Relaxed structures: amorphous Zr70Ga10Te20 oxide

A learned potential made each cell by melting and quenching, and DFT then relaxed it at 0 K.

A cell of the glass, with its volume free (Ga4O68Te7Zr24), relaxed in r2SCAN+rVV10:
103
Lattice="11.1199 0 0 0 11.1199 0 0 0 11.1199" pbc="T T T"
O 2.664 1.693 0.029
O 7.38 9.893 0.065
O 1.142 6.73 0.208
Zr 9.363 2.554 0.293
O 7.524 4.023 0.433
Zr 3.894 0.348 0.846
O 4.874 4.278 0.798
O 7.673 1.335 0.869
O 8.539 7.73 0.9
O 2.402 4.328 0.984
Zr 0.438 4.916 1.173
Zr 9.056 10.447 1.153
O 6.509 6.343 1.333
Zr 6.517 8.463 1.388
Te 6.173 2.924 1.466
O 4.827 9.661 1.464
O 10.218 1.052 1.771
Zr 8.496 5.704 1.934
O 9.768 3.711 1.973
O 4.701 1.429 2.314
O 3.255 7.151 2.256
O 2.496 10.609 2.253
O 10.428 6.201 2.374
O 10.481 9.537 2.43
O 7.715 9.909 2.649
Zr 3.349 5.232 2.66
Zr 0.636 11.065 2.942
O 1.369 4.935 3.093
Zr 3.756 8.874 3.114
O 5.588 8.018 3.28
O 7.597 4.683 3.369
O 8.27 7.279 3.45
O 4.81 4.1 3.506
Zr 9.723 2.477 3.671
O 7.742 2.126 3.896
Zr 9.397 8.896 4.036
O 0.387 1.57 4.12
Ga 0.072 5.839 4.075
O 9.32 0.037 4.208
O 4.961 10.684 4.161
Zr 7.097 0.211 4.367
Te 3.95 1.178 4.35
Ga 6.775 7.472 4.515
O 10.272 4.272 4.56
Zr 6.367 3.911 4.699
O 3.193 5.85 4.735
O 10.768 7.492 4.765
O 0.865 10.258 4.753
O 5.574 1.88 4.966
O 3.131 8.856 4.994
O 7.395 9.144 5.154
O 6.525 6.001 5.559
Zr 10.632 0.274 5.876
O 9.786 2.189 5.902
O 2.058 3.407 5.868
O 9.826 9.425 6.076
O 3.398 0.725 6.204
O 0.719 5.675 6.208
O 7.52 0.33 6.274
Ga 10.917 3.908 6.259
O 4.654 4.131 6.369
Te 2.849 5.094 6.36
Zr 2.473 9.886 6.51
O 7.015 3.376 6.722
O 8.652 7.255 6.829
Zr 10.779 7.509 6.867
Zr 7.972 9.615 7.105
O 1.112 0.438 7.161
Ga 2.024 2.058 7.284
O 9.439 4.418 7.416
O 1.038 8.741 7.391
Te 7.241 6.207 7.481
Zr 8.599 2.392 7.623
O 6.34 7.92 7.601
Te 5.308 2.813 7.731
O 9.507 0.293 7.799
O 0.434 3.038 7.847
O 3.66 9.213 7.981
O 3.244 2.702 8.528
O 9.459 8.983 8.638
O 6.814 10.268 8.627
O 7.01 1.817 8.774
O 10.784 6.532 8.764
O 5.401 4.123 9.129
Zr 5.249 9.081 9.072
Zr 10.689 4.431 9.159
Te 10.509 10.512 9.296
O 1.706 4.825 9.442
O 9.157 3.052 9.475
O 7.712 6.507 9.548
Te 2.169 6.632 9.78
Zr 6.726 0.51 10.246
O 4.827 10.775 10.199
O 3.834 5.867 10.273
Zr 9.467 7.419 10.304
O 9.321 0.487 10.37
Zr 3.355 3.429 10.515
O 5.563 7.8 10.595
Zr 5.927 5.735 10.662
O 0.097 3.321 10.934
O 10.336 9.34 10.907
O 9.852 5.516 11.009
O 5.342 1.976 11.059

A cell of the glass, with its volume free (Ga2O65Te7Zr24), relaxed in r2SCAN+rVV10:
98
Lattice="10.889 0 0 0 10.889 0 0 0 10.889" pbc="T T T"
O 7.997 7.57 0.01
O 4.063 7.844 0.33
Te 1.525 0.127 0.436
Zr 7.432 9.47 0.561
Te 9.66 5.979 0.715
Zr 5.28 1.021 0.763
O 3.939 3.092 0.927
O 5.785 5.757 0.922
O 10.643 10.318 0.893
Zr 1.835 3.822 0.968
O 10.851 4.558 1.196
O 0.025 7.278 1.339
O 1.269 1.761 1.377
O 9.135 2.171 1.412
O 2.509 5.657 1.513
O 6.258 2.754 1.718
Te 4.697 6.963 1.896
O 6.111 8.399 2.018
O 6.784 0.139 2.144
O 8.644 8.954 2.173
O 8.72 6.075 2.306
O 4.269 0.705 2.544
Zr 10.607 9.211 2.561
Ga 1.333 6.475 2.66
Zr 7.919 2.148 2.966
Zr 4.365 2.733 3.052
O 2.203 3.404 3.117
O 1.426 8.267 3.196
Zr 5.498 10.038 3.437
O 3.907 8.785 3.535
Zr 7.921 7.534 3.572
O 10.728 10.868 3.714
O 10.248 2.704 3.755
O 8.091 3.981 3.752
O 4.544 4.558 3.759
O 6.28 6.436 3.819
O 0.321 5.626 3.907
Te 1.079 2.03 4.02
O 6.105 2.504 4.365
O 2.758 6.383 4.467
O 9.563 8.581 4.509
O 6.83 9.039 4.62
O 8.193 0.956 4.694
Zr 9.863 4.59 4.755
Zr 6.366 4.713 4.753
O 3.519 2.337 5.016
Te 2.759 8.216 4.955
Ga 9.424 10.506 4.968
O 8.705 6.3 5.186
Zr 2.991 4.499 5.304
O 4.991 10.677 5.304
O 1.144 3.38 5.475
O 4.332 7.896 6.079
Zr 6.977 1.827 6.234
O 4.923 4.98 6.247
Zr 3.671 0.861 6.442
O 7.475 3.846 6.37
Zr 9.633 7.779 6.545
Zr 5.951 9.083 6.543
O 9.962 9.898 6.578
O 2.095 10.514 6.589
O 10.087 4.331 6.766
O 0.775 7.264 6.977
O 7.67 8.1 7.014
O 7.131 10.783 6.955
O 10.837 1.525 7.291
O 2.582 4.797 7.252
O 5.259 1.81 7.381
O 2.559 2.053 7.717
Zr 0.74 3.27 7.76
Zr 0.555 10.596 7.865
Zr 4.401 5.786 8.004
O 4.757 10.215 8.035
O 7.849 2.037 8.206
Zr 8.468 4.274 8.161
O 9.077 6.318 8.199
O 5.453 7.657 8.484
O 3.019 7.133 8.65
O 10.434 8.742 8.617
Zr 6.553 0.418 8.829
Te 1.02 7.477 8.863
O 6.709 5.331 8.958
Zr 7.496 7.347 8.973
O 10.139 3.584 9.16
O 1.965 9.211 9.187
O 7.433 9.459 9.326
Zr 3.544 2.522 9.359
O 4.386 4.43 9.476
Zr 4.038 8.867 9.482
O 0.805 0.72 9.706
O 1.838 3.494 9.84
O 5.59 2.136 9.934
Te 9.104 2.009 10.425
O 7.968 3.59 10.372
O 3.425 0.81 10.467
O 7.589 0.715 10.688
O 5.466 10.106 10.706
Zr 5.985 4.089 10.762

A cell of the glass, with its volume free (Ga4O68Te7Zr24), relaxed in r2SCAN+rVV10:
103
Lattice="11.0955 0 0 0 11.0955 0 0 0 11.0955" pbc="T T T"
O 8.711 7.687 0.216
O 3.943 8.659 0.216
Te 4.153 5.539 0.281
O 7.944 2.744 0.396
O 6.462 10.063 0.516
Te 3.554 0.944 0.588
O 1.288 1.235 0.647
O 5.238 1.816 0.565
O 1.535 6.926 0.889
O 2.834 4.47 1.007
O 9.504 5.145 1.047
Zr 10.604 7.09 1.034
O 6.267 7.572 1.026
O 5.669 4.736 1.132
Zr 7.434 5.967 1.065
O 8.87 10.86 1.109
O 2.089 9.514 1.52
Zr 7.852 9.014 1.596
Zr 6.544 2.737 1.722
O 3.18 1.853 2.216
O 3.941 6.461 2.246
Zr 3.743 8.464 2.384
O 10.191 8.716 2.398
Zr 1.072 1.932 2.549
O 0.827 3.936 2.617
O 7.604 4.407 2.6
Zr 1.979 5.696 2.565
O 9.933 2.392 2.803
O 8.162 7.088 2.808
Zr 9.883 4.382 2.932
O 7.273 1.429 2.992
O 10.986 6.251 3.002
O 11.092 0.233 3.137
Zr 0.876 9.561 3.135
O 5.342 9.318 3.157
Zr 9.007 0.641 3.49
O 8.094 9.79 3.525
O 2.13 7.722 3.572
O 2.663 10.443 3.874
Zr 9.321 8.047 4.23
O 1.888 2.013 4.515
Te 6.942 4.955 4.593
O 8.829 4.542 4.654
O 1.995 5.287 4.679
O 0.057 8.794 4.854
Zr 6.239 9.484 4.939
O 6.342 3.242 4.981
Te 3.378 0.603 5.072
O 10.009 6.589 5.448
Zr 0.942 6.938 5.386
O 9.551 0.562 5.526
Ga 1.827 3.614 5.557
O 5.807 7.628 5.62
O 6.983 0.218 5.726
O 8.154 8.731 5.787
O 11.077 3.489 5.875
O 4.507 10.115 5.897
O 2.262 0.185 6.509
O 7.479 5.476 6.452
Ga 10.257 1.951 6.579
O 3.338 3.512 6.565
O 2.056 8.152 6.594
Zr 6.824 2.073 6.717
O 8.684 2.999 6.713
Zr 9.599 4.962 6.707
O 0.57 5.756 7.132
Zr 7.032 7.388 7.209
Zr 8.443 10.455 7.153
O 4.886 1.228 7.461
Te 3.491 7.159 7.525
O 10.235 9.499 7.492
O 6.598 9.441 7.65
Zr 1.039 10.118 7.661
Ga 4.924 10.44 7.744
O 0.095 1.024 7.901
O 5.972 3.482 7.955
O 7.885 0.997 8.107
O 8.85 7.038 8.07
Zr 3.915 2.859 8.328
O 3.794 8.782 8.426
O 5.66 6.574 8.474
O 1.769 3.3 8.596
O 9.98 4.287 8.576
O 0.905 8.376 8.837
O 2.614 6.346 9.014
Ga 6.181 4.896 9.079
Zr 0.875 5.111 9.052
Zr 9.978 8.213 9.283
O 8.779 10.007 9.492
O 1.634 10.711 9.533
O 4.962 10.643 9.619
Zr 0.91 1.792 9.77
O 4.528 4.304 9.832
O 3.098 1.861 10.041
O 10.718 6.375 10.103
O 9.845 1.629 10.216
O 7.615 5.124 10.211
Te 5.57 8.983 10.337
Te 8.282 0.508 10.501
Zr 9.386 3.812 10.452
O 0.288 3.679 10.623
Zr 1.831 8.922 10.587
O 11.009 8.863 11.074

A cell of the glass, with its volume free (Ga4O66Te6Zr24), relaxed in r2SCAN+rVV10:
100
Lattice="10.8944 0 0 0 10.8944 0 0 0 10.8944" pbc="T T T"
O 0.45 9.7 0.065
O 5.853 10.313 0.308
Te 6.477 4.417 0.443
O 0.659 1.927 0.6
Zr 0.932 5.564 0.706
O 7.559 5.963 0.676
O 8.085 8.598 0.798
O 4.145 2.578 1.167
O 10.421 4.4 1.23
O 5.041 7.546 1.231
Zr 4.533 0.611 1.38
Zr 1.912 8.856 1.354
Zr 7.624 10.554 1.415
O 9.373 0.779 1.477
O 2.635 10.741 1.492
O 2.164 4.039 1.616
O 6.522 1.234 2.132
O 5.692 4.666 2.093
O 1.506 6.91 2.085
Zr 6.756 7.482 2.175
Zr 10.301 2.553 2.346
O 8.321 3.603 2.633
Zr 3.832 3.857 2.857
O 8.838 6.906 2.924
O 6.856 9.361 2.91
O 0.527 9.582 2.884
O 2.955 8.864 3.194
O 0.86 1.592 3.302
O 4.003 0.615 3.423
O 3.779 5.748 3.478
Te 9.734 8.613 3.564
Zr 1.981 10.885 3.604
Zr 7.175 2.368 3.793
O 5.252 2.853 4.004
O 10.63 3.992 3.955
Zr 8.948 5.122 3.984
O 6.6 6.487 4.024
Zr 2.413 7.14 4.041
O 9.066 1.55 4.073
O 0.047 7.391 4.357
O 2.892 3.058 4.563
O 6.37 0.601 5.035
Ga 1.243 3.708 5.07
O 7.658 4.007 5.168
Te 5.346 5.723 5.222
Zr 4.24 1.483 5.303
O 1.656 5.519 5.257
O 8.866 8.947 5.279
O 4.321 7.32 5.444
Te 6.277 9.65 5.443
O 2.429 0.45 5.521
Ga 9.906 1.479 5.65
O 1.943 8.136 5.815
O 9.415 5.809 5.92
O 10.824 10.748 6
O 0.534 2.401 6.19
O 4.58 9.995 6.239
Zr 0.375 6.664 6.413
O 5.487 2.642 6.546
O 6.449 6.207 6.71
O 8.658 0.93 7.002
Zr 3.457 8.29 7.137
Zr 9.315 9.744 7.125
Zr 7.951 4.966 7.155
O 7.148 9.644 7.185
Zr 1.354 0.752 7.277
O 3.564 4.249 7.347
O 3.481 1.433 7.545
O 10.584 8.241 7.491
O 9.332 3.35 7.554
O 0.751 4.839 7.581
O 1.731 7.112 8.078
O 2.339 9.896 8.131
Te 4.728 3.02 8.192
Ga 2.539 5.427 8.347
O 4.062 6.69 8.283
O 6.812 3.611 8.467
Zr 7.83 1.824 8.582
O 10.796 10.666 8.605
O 5.971 0.801 8.716
Ga 4.072 0.074 8.782
O 8.747 5.769 8.787
O 1.078 2.321 8.872
Te 10.618 3.784 8.904
O 4.714 9.217 8.893
O 8.754 8.879 9.026
Zr 0.843 8.672 9.194
Zr 6.778 9.681 9.32
O 6.585 7.683 9.683
O 9.401 2.331 9.808
O 2.15 4.668 10.039
O 8.166 0.227 10.096
Zr 8.68 7.213 10.172
Zr 4.662 7.324 10.158
O 3.487 1.009 10.266
O 5.102 5.244 10.353
O 10.776 7.039 10.416
Zr 10.322 0.583 10.539
O 2.6 8.064 10.483
Zr 2.393 2.7 10.868

A cell of the glass, with its volume free (Ga4O68Te7Zr24), relaxed in r2SCAN+rVV10:
103
Lattice="11.1775 0 0 0 11.1775 0 0 0 11.1775" pbc="T T T"
Zr 11.059 6.065 0.1
O 2.002 6.72 0.169
O 1.854 0.872 0.397
O 6.032 2.368 0.569
O 2.987 3.554 0.565
Te 9.637 8.968 0.663
Zr 0.826 2.806 0.821
O 1.622 9.181 1.025
O 8.196 4.596 1.151
Zr 3.073 10.57 1.2
Ga 8.46 2.809 1.268
Te 2.946 5.364 1.36
O 1.073 4.882 1.478
O 10.749 7.554 1.609
Zr 6.013 0.643 1.691
O 5.157 9.735 1.723
O 10.211 2.339 1.822
O 10.5 10.124 1.948
O 3.99 1.227 2.137
O 7.807 10.315 2.387
O 7.446 1.876 2.521
O 7.077 7.19 2.53
O 1.348 2.449 2.841
Zr 1.017 8.737 2.977
Zr 6.446 9.02 3.111
O 2.857 9.942 3.134
O 3.041 4.663 3.171
Te 7.241 5.525 3.471
O 1.737 6.988 3.48
Zr 3.224 2.483 3.585
Zr 9.361 10.384 3.695
O 5.756 0.293 3.831
Zr 10.599 2.395 3.836
O 8.763 3.467 4.011
O 0.145 0.334 4.092
O 5.229 3.136 4.217
O 10.388 8.658 4.181
O 11.156 4.28 4.391
Ga 4.072 10.655 4.429
Zr 7.009 2.082 4.536
O 8.83 0.936 4.594
O 8.639 6.166 4.608
O 5.829 5.892 4.67
O 5.246 9.021 4.704
O 2.856 0.926 4.832
Zr 1.592 5.42 4.753
O 7.909 9.305 4.78
O 1.522 9.447 5.239
O 2.748 3.757 5.363
Zr 4.659 4.483 5.729
Zr 9.527 4.422 5.823
Zr 9.434 7.862 5.821
Te 1.019 11.135 5.754
O 10.349 2.427 5.981
O 0.009 6.261 5.992
O 3.24 6.142 6.078
O 7.601 3.387 6.163
O 6.861 0.642 6.305
O 10.311 10.519 6.346
Zr 6.426 9.736 6.366
O 4.366 10.579 6.366
Te 3.478 7.974 6.645
Zr 9.011 1.041 6.745
O 4.998 2.754 6.899
O 7.763 8.358 6.995
O 8.85 6.106 7.107
O 5.299 7.918 7.176
O 5.792 5.186 7.304
O 10.411 8.189 7.634
Zr 4.703 0.915 7.653
O 10.465 4.337 7.811
Ga 10.75 6.252 7.878
Zr 6.989 6.702 7.876
O 8.374 10.673 8.1
Zr 6.549 3.45 8.219
O 8.354 2.306 8.288
O 2.762 7.769 8.346
O 10.446 0.982 8.44
O 5.618 10.299 8.566
Zr 10.336 9.99 8.652
O 3.265 1.325 8.959
O 6.043 1.593 9.09
O 1.193 10.253 9.059
Zr 10.182 2.964 9.238
O 7.704 4.865 9.32
O 0.566 6.393 9.385
O 5.088 3.937 9.619
Zr 7.953 0.658 9.747
Ga 1.637 0.751 9.679
O 6.843 7.359 9.691
O 0.842 2.387 9.91
Zr 1.775 8.311 10.087
O 10.859 8.532 10.394
Te 5.432 9.679 10.391
O 9.508 10.548 10.47
Zr 4.455 2.429 10.614
O 3.473 9.326 10.562
O 8.809 2.163 10.74
O 10.634 4.111 10.915
O 9.071 6.592 10.871
O 4.615 0.202 11.038
Te 7.371 5.807 10.976
O 6.962 10.841 11.15

A cell of the glass, with its volume free (Ga2O65Te7Zr24), relaxed in r2SCAN+rVV10:
98
Lattice="10.933 0 0 0 10.933 0 0 0 10.933" pbc="T T T"
O 0.337 4.714 0.32
O 6.453 5.024 0.257
O 0.989 7.879 0.251
O 8.296 1.414 0.37
Zr 9.817 3.103 0.4
Zr 2.231 3.966 0.476
O 0.809 2.208 0.735
O 6.829 8.176 0.716
O 2.226 0.091 0.911
O 8.981 4.861 1.241
Te 4.075 6.682 1.216
Zr 10.594 6.399 1.341
O 3.5 2.764 1.676
O 3.515 8.389 1.723
O 2.492 5.678 1.841
Zr 1.62 9.193 1.842
O 6.69 3.202 2.114
Te 7.27 4.992 2.064
O 8.335 10.153 2.198
Zr 7.588 1.328 2.265
O 9.405 2.507 2.305
O 0.122 10.635 2.28
O 5.614 0.896 2.438
Te 7.321 8.562 2.467
Zr 1.426 1.385 2.599
O 5.165 6.329 2.747
O 8.808 7.405 2.707
O 0.433 7.749 2.704
O 1.132 3.441 3.034
Te 4.497 2.339 3.278
O 10.678 5.463 3.446
Ga 9.854 10.717 3.681
O 3.077 1.222 3.786
O 2.015 9.539 3.858
Zr 10.178 3.413 4.016
O 8.255 4.349 3.957
Zr 1.816 5.283 4.007
O 0.04 1.395 4.142
O 3.614 4.299 4.094
O 8.316 0.916 4.191
O 3.113 6.864 4.236
Ga 10.276 7.41 4.198
Zr 4.799 5.854 4.758
O 9.905 9.243 4.864
O 6.621 6.839 5.133
Zr 2.541 8.479 5.342
O 0.882 7.035 5.402
O 4.41 9.562 5.533
O 5.848 4.35 5.613
O 9.258 6.786 5.718
O 1.451 4.356 5.828
Zr 7.84 5.059 5.802
O 9.81 4.133 5.922
O 7.536 9.759 6.065
Zr 7.712 0.876 6.188
O 5.748 1.117 6.273
Zr 5.896 8.409 6.343
Te 0.429 0.236 6.491
O 9.868 1.517 6.498
O 4.337 7.022 6.553
O 7.573 3.006 6.7
O 3.517 1.947 6.846
Zr 9.034 8.519 6.835
O 2.223 9.843 6.934
Zr 0.085 5.75 6.976
Zr 4.014 10.904 7.116
Zr 5.425 3.04 7.194
O 3.816 4.307 7.508
Zr 2.094 3.278 7.567
O 10.27 10.055 7.579
O 8.714 5.175 7.768
O 7.285 7.767 7.757
O 1.209 1.242 7.891
Zr 9.35 3.068 7.9
O 1.878 6.182 7.962
O 10.381 7.44 8.036
O 5.411 9.661 7.978
O 0.224 4 8.145
O 8.076 1.042 8.218
O 6.055 4.838 8.436
Zr 3.786 6.078 8.505
O 5.464 2.003 8.98
O 3.437 0.192 9.311
O 8.557 9.244 9.436
Te 7.483 5.42 9.515
O 4.976 7.421 9.51
O 10.264 1.925 9.594
Zr 6.457 8.714 9.554
O 2.343 2.776 9.661
Zr 8.923 0.294 9.781
O 8.438 3.743 9.77
Zr 10.523 8.385 9.796
Zr 1.391 0.938 10.107
O 10.87 10.393 10.198
O 3.294 5.197 10.27
Te 4.815 0.997 10.398
O 6.177 10.618 10.366
O 9.451 7.163 10.869
